Zn2HfO4 (Cmmm)

This crystal was derived from Zn2SnO4 (Cmmm; itself a constructed crystal) by replacing Sn by Hf.

How was it computed?
HSE06: hybrid DFT (our DFT code), gave the structure
r2SCAN: meta-GGA DFT (our DFT code), relaxed for itself
MACE-MPA-0: machine-learned potential, relaxed for itself
OFR2: meta-GGA DFT (VASP), relaxed for itself

Computing times, on virtual CPUs of a shared AMD EPYC server
Method | k-points | One run
HSE06 (our DFT code) | 5×5×7 | 42 s on 2 CPUs
r2SCAN (our DFT code) | 5×5×7 | 29 s on 1 CPU
OFR2 (VASP) | 5×5×7 | not given
MS2 (VASP) | 5×5×7 | not given
PBE0 (our DFT code) | 3×3×5 | 33 s on 1 CPU
MACE-MPA-0 | n/a | under 1 s on 1 CPU
One run is the wall time to compute the 7-atom cell from scratch, at fixed geometry with those k-points, plus any analysis of its bands, orbitals and charges, which differs between methods. Semilocal runs correct the energies, forces and stresses of PBE0 (our DFT code) for a coarse k-mesh, and a single run's time leaves them out.

OFR2 is an orbital-free form of r2SCAN, made for metals, which takes the density's Laplacian in place of the kinetic energy density. OFR2 typically makes a semiconductor's gap 1.0 eV too narrow.

Where are the atoms?
The crystal is orthorhombic (Cmmm). Its primitive cell in extended XYZ format, in Å:
7
Lattice="2.8779 -4.4993 0 2.8779 4.4993 0 0 0 3.2307" pbc="T T T"
O 1.478 0 0
O 4.278 0 0
O 2.878 -2.035 1.615
O 2.878 2.035 1.615
Zn 2.878 -3.052 0
Zn 2.878 3.052 0
Hf 2.878 0 1.615

Hf has 6 O at 2.03 to 2.14 Å; Zn has 4 O at 1.91 to 2.07 Å.

What does the calculation predict?
Property | Method and value
Band gap (eV) | HSE06 gives 3.91, r2SCAN gives 2.81, OFR2 gives 2.29
Formation energy (eV/atom) | HSE06 gives −2.341, r2SCAN gives −2.464, MACE-MPA-0 gives −2.403
Volume per atom (Å³) | HSE06 gives 11.95, r2SCAN gives 11.86, MACE-MPA-0 gives 12.26, OFR2 gives 11.72
Bulk modulus (GPa) | MACE-MPA-0 gives 158
Harmonic-mean electron mass (m_e) | r2SCAN gives 0.330, OFR2 gives 0.309
Shear modulus (GPa) | MACE-MPA-0 gives 51
Debye temperature from elasticity (K) | MACE-MPA-0 gives 385

In HSE06 the gap is indirect.

What is known of its stability?
At 0 K, HSE06 finds no imaginary vibration at the zone centre.